Relaxed structures from a DFT study of HfCp(NMe2)3 adsorbed on bare Ir(111)

They can include metastable forms and reference structures, such as a clean host or a free molecule. Learned potentials proposed many of the starting structures, and made any amorphous part.

A slab (C11H23HfIr64N3), relaxed in r2SCAN+rVV10 with the first 32 atoms held:
102
Lattice="10.8437 0 0 -5.4218 9.3909 0 0 0 31" pbc="T T F"
Ir 0 1.565 5
Ir 2.711 1.565 5
Ir 5.422 1.565 5
Ir 8.133 1.565 5
Ir -1.355 3.913 5
Ir 1.355 3.913 5
Ir 4.066 3.913 5
Ir 6.777 3.913 5
Ir -2.711 6.261 5
Ir 0 6.261 5
Ir 2.711 6.261 5
Ir 5.422 6.261 5
Ir -4.066 8.608 5
Ir -1.355 8.608 5
Ir 1.355 8.608 5
Ir 4.066 8.608 5
Ir 1.355 0.783 7.213
Ir 4.066 0.783 7.213
Ir 6.777 0.783 7.213
Ir 9.488 0.783 7.213
Ir 0 3.13 7.213
Ir 2.711 3.13 7.213
Ir 5.422 3.13 7.213
Ir 8.133 3.13 7.213
Ir -1.355 5.478 7.213
Ir 1.355 5.478 7.213
Ir 4.066 5.478 7.213
Ir 6.777 5.478 7.213
Ir -2.711 7.826 7.213
Ir 0 7.826 7.213
Ir 2.711 7.826 7.213
Ir 5.422 7.826 7.213
Ir 1.359 2.344 9.372
Ir 4.072 2.335 9.372
Ir 6.786 2.343 9.372
Ir -1.349 2.355 9.373
Ir -2.696 4.716 9.402
Ir -0.008 4.719 9.405
Ir 2.707 4.698 9.372
Ir 5.437 4.697 9.372
Ir -4.032 7.037 9.406
Ir 1.331 7.037 9.409
Ir 4.072 7.042 9.372
Ir -5.407 9.381 9.372
Ir -2.69 9.363 9.405
Ir -0.011 9.367 9.405
Ir 2.708 9.381 9.374
Ir -1.352 7.039 9.539
Ir -0.009 1.559 11.545
Ir 2.707 1.588 11.524
Ir 5.435 1.587 11.528
Ir 8.146 1.558 11.549
Ir -1.354 3.875 11.545
Ir 1.376 3.891 11.524
Ir 4.073 3.911 11.541
Ir 6.767 3.896 11.529
Ir 2.742 6.256 11.527
Ir 5.403 6.254 11.529
Ir -4.1 8.625 11.548
Ir 4.068 8.618 11.548
Ir 1.392 8.625 11.55
Ir -2.753 6.233 11.836
Ir 0.06 6.23 11.811
Ir -1.35 8.664 11.806
H 2.823 1.507 13.73
H 1.363 4.036 13.732
H 5.244 1.52 13.818
H 6.755 4.058 13.788
H 2.588 6.12 13.832
H 5.537 6.16 13.798
N 0.477 5.952 13.937
N -1.383 9.171 13.933
N -3.201 5.976 13.962
H 1.929 0.021 14.082
H -0.37 4.005 14.088
H 6.136 0.038 14.169
H 8.473 4.027 14.201
H 1.753 7.639 14.168
H 6.367 7.668 14.196
C 2.851 0.555 14.306
C 0.555 4.536 14.31
Hf -1.354 7.042 14.325
C 5.202 0.56 14.371
C 7.547 4.571 14.374
C 1.735 6.57 14.378
C 6.378 6.595 14.376
H 2.874 0.838 15.363
H 5.127 0.8 15.438
H 0.813 4.415 15.366
H 7.254 4.504 15.428
H 1.897 6.392 15.447
H 6.181 6.383 15.433
C -0.223 7.694 16.642
H 0.714 8.23 16.628
H 0.412 5.574 16.75
C -1.755 6 16.712
C -0.384 6.295 16.694
C -2.459 7.233 16.711
C -1.51 8.265 16.694
H -1.728 9.316 16.749
H -2.181 5.014 16.788
H -3.525 7.368 16.786

A slab (C11H23HfIr64N3), relaxed in r2SCAN+rVV10 with the first 32 atoms held:
102
Lattice="10.8437 0 0 -5.4218 9.3909 0 0 0 31" pbc="T T F"
Ir 0 1.565 5
Ir 2.711 1.565 5
Ir 5.422 1.565 5
Ir 8.133 1.565 5
Ir -1.355 3.913 5
Ir 1.355 3.913 5
Ir 4.066 3.913 5
Ir 6.777 3.913 5
Ir -2.711 6.261 5
Ir 0 6.261 5
Ir 2.711 6.261 5
Ir 5.422 6.261 5
Ir -4.066 8.608 5
Ir -1.355 8.608 5
Ir 1.355 8.608 5
Ir 4.066 8.608 5
Ir 1.355 0.783 7.213
Ir 4.066 0.783 7.213
Ir 6.777 0.783 7.213
Ir 9.488 0.783 7.213
Ir 0 3.13 7.213
Ir 2.711 3.13 7.213
Ir 5.422 3.13 7.213
Ir 8.133 3.13 7.213
Ir -1.355 5.478 7.213
Ir 1.355 5.478 7.213
Ir 4.066 5.478 7.213
Ir 6.777 5.478 7.213
Ir -2.711 7.826 7.213
Ir 0 7.826 7.213
Ir 2.711 7.826 7.213
Ir 5.422 7.826 7.213
Ir 5.421 0.012 9.398
Ir 8.138 0.001 9.385
Ir -1.347 2.343 9.385
Ir 1.361 2.34 9.4
Ir 4.069 2.345 9.398
Ir 6.752 2.329 9.426
Ir -2.705 4.692 9.385
Ir 0.031 4.673 9.421
Ir 2.708 4.678 9.406
Ir 5.426 4.688 9.384
Ir -1.352 7.042 9.381
Ir 1.359 7.037 9.382
Ir 4.077 7.041 9.384
Ir -4.059 7.073 9.422
Ir -5.401 9.387 9.405
Ir -2.703 9.389 9.395
Ir -1.376 3.91 11.549
Ir 2.711 6.274 11.542
Ir -1.338 8.576 11.536
Ir 1.375 8.598 11.542
Ir -0.032 1.571 11.552
Ir 2.712 1.558 11.607
Ir 8.14 1.558 11.561
Ir 4.098 3.936 11.556
Ir 6.787 3.925 11.553
Ir -2.699 6.239 11.551
Ir 0.006 6.267 11.556
Ir 5.419 6.26 11.558
Ir 4.061 8.597 11.555
Ir 5.387 1.568 11.71
Ir 1.383 3.876 11.692
Ir -4.039 8.636 11.708
H 6.662 0.089 13.917
N 5.06 1.484 13.895
N 1.541 3.639 13.871
H 1.864 5.738 13.941
N -3.837 8.908 13.897
H -0.355 4.579 14.015
H -3.645 6.799 13.983
H 6.877 2.545 14.147
H -0.4 2.815 14.087
H 3.328 4.763 14.088
H -2.116 7.671 14.106
H 5.084 8.037 14.11
H -0.359 8.753 14.078
H 10.525 0.408 14.222
Hf 2.705 1.6 14.213
H 5.427 3.546 14.253
C 5.667 0.223 14.368
C 0.165 3.694 14.406
C 2.275 4.817 14.378
C -3.165 7.693 14.403
C 5.843 2.571 14.515
C 5.655 8.894 14.49
H 5.807 0.224 15.451
H 0.146 3.749 15.496
H 2.209 4.909 15.464
H -3.238 7.614 15.49
H 5.866 2.457 15.604
H 5.715 8.805 15.58
C 2.508 0.531 16.617
C 3.734 1.212 16.617
H 0.409 1.303 16.594
C 1.47 1.492 16.569
C 3.468 2.601 16.567
C 2.075 2.757 16.593
H 4.191 3.401 16.587
H 4.701 0.756 16.72
H 1.555 3.693 16.661
H -3.036 8.86 16.719

A slab (C11H23HfIr64N3), relaxed in rev-vdW-DF2 with the first 32 atoms held:
102
Lattice="10.9141 0 0 -5.4571 9.4519 0 0 0 31.2015" pbc="T T F"
Ir 0 1.575 5.032
Ir 2.729 1.575 5.032
Ir 5.457 1.575 5.032
Ir 8.186 1.575 5.032
Ir -1.364 3.938 5.032
Ir 1.364 3.938 5.032
Ir 4.092 3.938 5.032
Ir 6.821 3.938 5.032
Ir -2.729 6.302 5.032
Ir 0 6.302 5.032
Ir 2.729 6.302 5.032
Ir 5.457 6.302 5.032
Ir -4.092 8.664 5.032
Ir -1.364 8.664 5.032
Ir 1.364 8.664 5.032
Ir 4.092 8.664 5.032
Ir 1.364 0.788 7.26
Ir 4.092 0.788 7.26
Ir 6.821 0.788 7.26
Ir 9.55 0.788 7.26
Ir 0 3.15 7.26
Ir 2.729 3.15 7.26
Ir 5.457 3.15 7.26
Ir 8.186 3.15 7.26
Ir -1.364 5.514 7.26
Ir 1.364 5.514 7.26
Ir 4.092 5.514 7.26
Ir 6.821 5.514 7.26
Ir -2.729 7.877 7.26
Ir 0 7.877 7.26
Ir 2.729 7.877 7.26
Ir 5.457 7.877 7.26
Ir -1.358 2.37 9.435
Ir 1.366 2.36 9.432
Ir 4.098 2.352 9.432
Ir 6.83 2.358 9.433
Ir 2.724 4.729 9.432
Ir 5.47 4.728 9.432
Ir 4.097 7.089 9.433
Ir -5.444 9.443 9.435
Ir 2.726 9.442 9.436
Ir -2.714 4.747 9.463
Ir -0.008 4.75 9.466
Ir -4.059 7.083 9.469
Ir 1.338 7.082 9.472
Ir -2.708 9.425 9.468
Ir -0.012 9.428 9.467
Ir -1.361 7.085 9.605
Ir -0.009 1.57 11.621
Ir 2.723 1.601 11.597
Ir 5.469 1.6 11.6
Ir 8.198 1.569 11.624
Ir -1.363 3.903 11.62
Ir 1.384 3.918 11.597
Ir 4.098 3.938 11.617
Ir 6.809 3.921 11.6
Ir 2.759 6.297 11.602
Ir 5.436 6.295 11.602
Ir -4.127 8.681 11.626
Ir 1.399 8.68 11.626
Ir 4.094 8.674 11.625
Ir -2.772 6.275 11.91
Ir 0.057 6.272 11.9
Ir -1.36 8.721 11.876
H 2.85 1.504 13.833
H 1.36 4.059 13.815
H 6.821 4.074 13.845
H 5.292 1.514 13.88
H 2.598 6.156 13.939
H 5.586 6.185 13.914
N 0.478 5.985 14.044
N -1.382 9.223 14.025
N -3.212 6.003 14.058
H 1.956 0.004 14.179
H 6.187 0.019 14.237
H -0.378 4.029 14.202
H 8.549 4.046 14.274
H 1.756 7.682 14.289
H 6.425 7.704 14.304
C 2.883 0.544 14.408
C 5.251 0.552 14.447
C 0.557 4.563 14.412
Hf -1.361 7.084 14.425
C 7.611 4.587 14.45
C 1.739 6.604 14.492
C 6.437 6.623 14.488
H 2.905 0.818 15.476
H 5.192 0.807 15.519
H 0.838 4.437 15.471
H 7.306 4.496 15.507
H 1.899 6.415 15.568
H 6.255 6.413 15.557
C -1.89 6.12 16.817
C -0.492 6.294 16.801
C -2.49 7.412 16.806
C -0.213 7.683 16.755
H 0.771 8.145 16.753
C -1.45 8.361 16.801
H -2.404 5.169 16.902
H 0.241 5.5 16.869
H -3.55 7.638 16.866
H -1.578 9.435 16.857

A slab (C11H23HfIr64N3), relaxed in vdW-DF2 with the first 32 atoms held:
102
Lattice="11.2731 0 0 -5.6365 9.7628 0 0 0 32.2276" pbc="T T F"
Ir 0 1.627 5.198
Ir 2.818 1.627 5.198
Ir 5.637 1.627 5.198
Ir 8.455 1.627 5.198
Ir -1.409 4.068 5.198
Ir 1.409 4.068 5.198
Ir 4.227 4.068 5.198
Ir 7.045 4.068 5.198
Ir -2.818 6.509 5.198
Ir 0 6.509 5.198
Ir 2.818 6.509 5.198
Ir 5.637 6.509 5.198
Ir -4.227 8.949 5.198
Ir -1.409 8.949 5.198
Ir 1.409 8.949 5.198
Ir 4.227 8.949 5.198
Ir 1.409 0.814 7.499
Ir 4.227 0.814 7.499
Ir 7.045 0.814 7.499
Ir 9.864 0.814 7.499
Ir 0 3.254 7.499
Ir 2.818 3.254 7.499
Ir 5.637 3.254 7.499
Ir 8.455 3.254 7.499
Ir -1.409 5.695 7.499
Ir 1.409 5.695 7.499
Ir 4.227 5.695 7.499
Ir 7.045 5.695 7.499
Ir -2.818 8.136 7.499
Ir 0 8.136 7.499
Ir 2.818 8.136 7.499
Ir 5.637 8.136 7.499
Ir 1.409 2.439 9.734
Ir 4.231 2.426 9.732
Ir 7.054 2.438 9.737
Ir -1.406 2.452 9.741
Ir 2.807 4.89 9.733
Ir 5.654 4.888 9.737
Ir 4.228 7.324 9.739
Ir -5.624 9.754 9.742
Ir 2.808 9.752 9.741
Ir -2.803 4.902 9.758
Ir -0.019 4.909 9.773
Ir -4.199 7.323 9.763
Ir 1.362 7.314 9.793
Ir -2.8 9.726 9.78
Ir -0.024 9.726 9.784
Ir -1.435 7.301 10.012
Ir -0.008 1.626 12.002
Ir 8.467 1.625 12.005
Ir 2.817 1.665 11.967
Ir 5.654 1.667 11.976
Ir -1.412 4.034 12
Ir 1.438 4.049 11.969
Ir 4.234 4.071 11.994
Ir 7.037 4.072 11.974
Ir 2.86 6.502 11.978
Ir 5.634 6.501 11.976
Ir -4.267 8.967 12.005
Ir 1.454 8.973 12.006
Ir 4.228 8.963 12.006
Ir 0.063 6.486 12.336
Ir -1.404 9.011 12.298
Ir -2.816 6.506 12.505
H 1.294 4.248 14.449
H 2.95 1.432 14.462
H 5.417 1.438 14.488
H 7.047 4.234 14.495
N 0.421 6.195 14.604
H 2.551 6.368 14.551
H 5.792 6.384 14.56
N -1.449 9.453 14.579
H -0.445 4.236 14.73
N -3.354 6.179 14.679
H -3.575 9.695 14.713
H 0.667 9.711 14.801
H 8.764 4.216 14.896
H 1.714 7.886 14.868
H 6.642 7.888 14.917
C 2.971 0.465 14.982
C 5.38 0.479 15.022
C 0.478 4.749 14.987
Hf -1.464 7.281 14.995
C 7.828 4.739 15.077
C 1.699 6.818 15.075
C 6.636 6.818 15.111
H 2.973 0.662 16.057
H 5.328 0.69 16.094
H 0.671 4.64 16.058
H 7.56 4.66 16.135
H 1.829 6.651 16.149
H 6.475 6.637 16.179
C -2.531 7.655 17.449
H -2.449 5.414 17.521
C -1.932 6.356 17.458
C -0.529 6.529 17.516
H -3.585 7.877 17.488
C -0.248 7.921 17.523
C -1.485 8.605 17.521
H 0.197 5.739 17.593
H 0.73 8.375 17.566
H -1.612 9.672 17.585
